Relaxed structures: Pm-3m PdCu3(111) on R-3m Ba3As2O8(0001)

4 cells of PdCu3(111) on 3 of Ba3As2O8(0001), with [1-10] along [10-10]; the film is strained by −3.9% and −3.9% in the plane and +2.7% along its normal. The learned potential PET-MAD placed the film on the substrate, for up to three pairs of terminations. DFT then relaxed up to 6 Å on each side of the interface, with the rest of the substrate held and the rest of the film rigid, and the same atoms of each slab alone.

The interface (18 As, 27 Ba, 72 Cu, 72 O and 24 Pd atoms), relaxed in r2SCAN+rVV10:
213
Lattice="0 9.9625 0 -8.6278 -4.9813 0 0 0 46.08" pbc="T T F"
Ba -5.747 -0.002 6.682
Ba -8.623 4.979 6.682
Ba -2.872 4.979 6.682
O -7.117 -2.513 7.12
O -2.89 0.076 7.11
O -7.248 2.444 7.117
O -1.496 2.444 7.117
O -4.241 2.469 7.12
O -5.766 5.057 7.11
O -0.015 5.057 7.11
O -4.372 7.425 7.117
O -1.365 7.45 7.12
As -2.875 1.66 7.71
As -5.751 6.641 7.71
As 0.001 6.641 7.71
O -5.752 -0.003 9.139
O -2.876 4.978 9.139
O 0 9.959 9.139
Ba -8.626 -1.656 9.197
Ba -2.874 -1.656 9.197
Ba -5.75 3.325 9.197
O -2.876 1.651 9.406
O -5.752 6.632 9.406
O 0 6.632 9.406
As -5.752 0 10.831
As 0 0 10.831
As -2.876 4.981 10.831
O -7.14 -0.802 11.387
O -4.364 -0.801 11.387
O -1.388 -0.801 11.387
O -5.752 1.603 11.387
O 0 1.603 11.387
O -7.24 4.18 11.387
O -4.264 4.18 11.387
O -1.488 4.18 11.387
O -2.876 6.584 11.387
Ba -5.752 -3.321 11.956
Ba -2.876 1.66 11.956
Ba 0 6.642 11.956
Ba -2.876 -1.66 13.602
Ba -5.752 3.321 13.602
Ba 0 3.321 13.602
O -7.24 -4.18 14.171
O -5.752 -1.603 14.171
O -7.14 0.801 14.171
O -4.364 0.802 14.171
O -1.388 0.801 14.171
O -2.876 3.378 14.171
O -4.264 5.783 14.171
O -1.488 5.783 14.171
O 0 8.36 14.171
As -5.752 0 14.75
As 0 0 14.75
As -2.876 4.981 14.75
O -2.876 -1.66 16.181
O -5.752 3.321 16.181
O 0 3.321 16.181
Ba -5.752 -3.321 16.313
Ba -2.876 1.66 16.313
Ba 0 6.642 16.313
O -5.752 0 16.445
O 0 0 16.445
O -2.876 4.981 16.445
As -2.876 -1.66 17.876
As -5.752 3.321 17.876
As 0 3.321 17.876
O -7.24 -2.462 18.455
O -4.264 -2.462 18.455
O -2.876 -0.057 18.455
O -7.14 2.519 18.455
O -4.364 2.519 18.455
O -1.388 2.519 18.455
O -5.752 4.924 18.455
O 0 4.924 18.455
O -1.488 7.501 18.455
Ba -5.752 0 19.024
Ba 0 0 19.024
Ba -2.876 4.981 19.024
Ba -5.752 -3.321 20.67
Ba -2.876 1.66 20.67
Ba 0 6.642 20.67
O -7.229 -0.877 21.198
O -4.268 -0.855 21.227
O -1.482 -0.855 21.233
O -5.73 1.722 21.199
O -0.018 1.721 21.194
O -7.147 4.105 21.201
O -4.375 4.14 21.204
O -1.374 4.14 21.194
O -2.874 6.694 21.228
As -8.626 -1.66 21.745
As -2.876 -1.66 21.761
As -5.751 3.322 21.753
O -6.036 -3.476 23.306
O -8.354 1.491 23.3
O -2.868 1.98 23.301
Ba -8.539 -4.922 23.416
O -2.882 -1.662 23.438
Ba -5.831 0.052 23.416
O -5.753 3.318 23.436
O -0.002 3.319 23.428
Ba -2.865 4.886 23.416
As -5.776 -3.334 24.977
As -8.593 1.647 24.973
As -2.869 1.699 24.975
O -5.738 -1.714 25.438
O -4.256 0.86 25.432
O -1.486 0.858 25.44
O -8.627 3.269 25.424
O -4.355 5.846 25.428
O -1.384 5.851 25.443
O -7.085 -4.087 25.803
O -7.279 0.893 25.79
O -2.867 3.214 25.789
Ba -8.621 -1.652 25.888
Ba -2.868 -1.656 25.873
Ba -5.744 3.324 25.9
Pd -7.158 -4.127 28.291
Pd -7.177 0.856 28.302
Pd -2.855 3.33 28.304
Cu -5.016 -0.375 28.684
Cu -2.868 0.861 28.705
Cu -2.865 5.819 28.689
Cu -5.009 7.062 28.702
Cu -0.682 7.089 28.698
Cu -0.675 9.567 28.692
Cu -7.17 -1.636 28.78
Pd -2.853 -1.638 28.795
Cu -5.004 2.082 28.782
Cu -0.69 2.099 28.779
Cu -7.183 3.348 28.782
Cu -5 4.6 28.773
Cu -0.697 4.583 28.781
Cu -7.876 -2.914 30.79
Cu -7.88 -0.384 30.804
Cu -5.771 0.84 30.765
Cu -7.875 2.058 30.771
Cu -3.56 2.114 30.789
Cu -1.445 3.334 30.791
Cu -7.877 4.61 30.782
Cu -3.555 4.551 30.763
Cu -5.767 5.828 30.769
Pd -5.722 -1.646 30.863
Cu -3.588 -0.382 30.863
Pd -1.423 0.836 30.861
Pd -5.732 3.337 30.899
Pd -1.424 5.835 30.863
Cu -3.589 7.047 30.867
Cu -1.397 8.316 30.863
Cu -8.62 -4.166 32.992
Cu -6.47 -2.924 32.983
Pd -8.627 -1.678 32.954
Cu -4.31 -1.676 33.012
Cu -6.473 -0.428 32.993
Cu -2.154 -0.428 33.007
Cu -8.621 0.813 32.993
Pd -4.321 0.823 32.968
Cu -6.474 2.052 32.992
Cu -2.157 2.064 32.992
Pd -8.614 3.304 32.967
Cu -4.301 3.305 33.004
Cu -2.156 4.547 32.983
Cu -6.474 4.559 33.003
Pd -4.318 5.784 32.962
Cu -2.155 7.043 33.012
Cu -5.038 2.048 35.15
Cu -0.725 4.539 35.15
Cu -5.038 7.029 35.15
Cu -0.725 9.52 35.15
Cu -7.196 -1.689 35.151
Cu -5.039 -0.444 35.15
Pd -7.194 0.802 35.163
Cu -2.882 0.802 35.151
Cu -0.725 2.046 35.15
Cu -7.196 3.293 35.151
Pd -2.88 3.293 35.163
Cu -5.039 4.537 35.15
Pd -7.194 5.783 35.163
Cu -2.882 5.783 35.151
Cu -0.725 7.028 35.15
Pd -2.88 8.274 35.163
Cu -7.915 -2.931 37.303
Pd -5.756 -1.69 37.292
Cu -7.916 -0.45 37.303
Cu -3.602 -0.44 37.303
Cu -5.751 0.8 37.302
Pd -1.442 0.801 37.292
Cu -3.602 2.04 37.303
Cu -7.915 2.05 37.303
Pd -5.756 3.291 37.292
Cu -1.438 3.291 37.302
Cu -7.916 4.531 37.303
Cu -3.602 4.541 37.303
Cu -5.751 5.782 37.302
Pd -1.442 5.782 37.292
Cu -3.602 7.022 37.303
Cu -1.438 8.272 37.302
Cu -8.618 -4.183 39.432
Cu -6.484 -2.951 39.432
Cu -4.304 -1.692 39.432
Cu -2.17 -0.461 39.432
Cu -6.483 -0.434 39.432
Cu -8.618 0.798 39.432
Cu -6.484 2.03 39.432
Cu -2.169 2.057 39.432
Cu -4.304 3.289 39.432
Cu -6.483 4.548 39.432
Cu -2.17 4.521 39.432
Cu -2.169 7.038 39.432
Pd -4.318 0.798 39.476
Pd -0.004 3.289 39.476
Pd -4.318 5.78 39.476
Pd -0.004 8.27 39.476

The strained slab of Pm-3m PdCu3(111) alone (72 Cu and 24 Pd atoms), relaxed in r2SCAN+rVV10:
96
Lattice="0 9.9625 0 -8.6278 -4.9813 0 0 0 24" pbc="T T F"
Pd -7.157 -4.119 6.558
Cu -7.174 -1.628 6.615
Pd -2.844 -1.628 6.558
Cu -4.993 -0.369 6.612
Pd -7.157 0.863 6.558
Cu -2.86 0.863 6.615
Cu -4.993 2.094 6.615
Cu -0.679 2.122 6.612
Cu -7.174 3.353 6.615
Pd -2.844 3.353 6.558
Cu -4.993 4.612 6.612
Cu -0.679 4.585 6.615
Cu -2.86 5.844 6.615
Cu -4.993 7.076 6.615
Cu -0.679 7.103 6.612
Cu -0.679 9.566 6.615
Cu -7.876 -2.883 8.744
Cu -7.878 -0.385 8.746
Cu -3.562 -0.392 8.744
Cu -5.728 0.858 8.744
Cu -7.876 2.098 8.744
Cu -3.564 2.106 8.746
Cu -1.414 3.348 8.744
Cu -7.878 4.597 8.746
Cu -3.562 4.589 8.744
Cu -5.728 5.839 8.744
Cu -3.564 7.087 8.746
Cu -1.414 8.33 8.744
Pd -5.722 -1.632 8.767
Pd -1.408 0.859 8.767
Pd -5.722 3.349 8.767
Pd -1.408 5.84 8.767
Cu -8.604 -4.136 10.916
Cu -6.449 -2.891 10.914
Pd -8.606 -1.646 10.903
Cu -4.29 -1.646 10.916
Cu -6.449 -0.399 10.916
Cu -2.135 -0.401 10.914
Cu -8.604 0.845 10.916
Pd -4.292 0.844 10.903
Cu -6.449 2.09 10.914
Cu -2.135 2.092 10.916
Pd -8.606 3.335 10.903
Cu -4.29 3.336 10.916
Cu -6.449 4.582 10.916
Cu -2.135 4.581 10.914
Pd -4.292 5.826 10.903
Cu -2.135 7.073 10.916
Cu -5.012 -2.893 13.07
Cu -7.17 -1.649 13.071
Cu -5.012 -0.405 13.071
Cu -0.698 -0.403 13.07
Pd -7.167 0.842 13.084
Cu -2.856 0.842 13.071
Cu -5.012 2.088 13.07
Cu -0.698 2.086 13.071
Cu -7.17 3.332 13.071
Pd -2.853 3.332 13.084
Cu -5.012 4.577 13.071
Cu -0.698 4.579 13.07
Pd -7.167 5.823 13.084
Cu -2.856 5.823 13.071
Cu -0.698 7.067 13.071
Pd -2.853 8.314 13.084
Cu -7.889 -2.891 15.223
Pd -5.729 -1.65 15.213
Cu -7.889 -0.411 15.224
Cu -3.575 -0.401 15.223
Cu -5.725 0.84 15.223
Pd -1.415 0.84 15.213
Cu -7.889 2.09 15.223
Cu -3.576 2.08 15.224
Pd -5.729 3.331 15.213
Cu -1.411 3.331 15.223
Cu -7.889 4.571 15.224
Cu -3.575 4.58 15.223
Cu -5.725 5.821 15.223
Pd -1.415 5.822 15.213
Cu -3.576 7.061 15.224
Cu -1.411 8.312 15.223
Cu -8.591 -4.143 17.353
Cu -6.457 -2.912 17.353
Pd -8.606 -1.653 17.397
Cu -4.278 -1.653 17.353
Cu -6.456 -0.394 17.353
Cu -2.143 -0.421 17.353
Cu -8.591 0.838 17.353
Pd -4.292 0.838 17.397
Cu -6.457 2.07 17.353
Cu -2.142 2.097 17.353
Pd -8.606 3.329 17.397
Cu -4.278 3.329 17.353
Cu -6.456 4.587 17.353
Cu -2.143 4.56 17.353
Pd -4.292 5.819 17.397
Cu -2.142 7.078 17.353
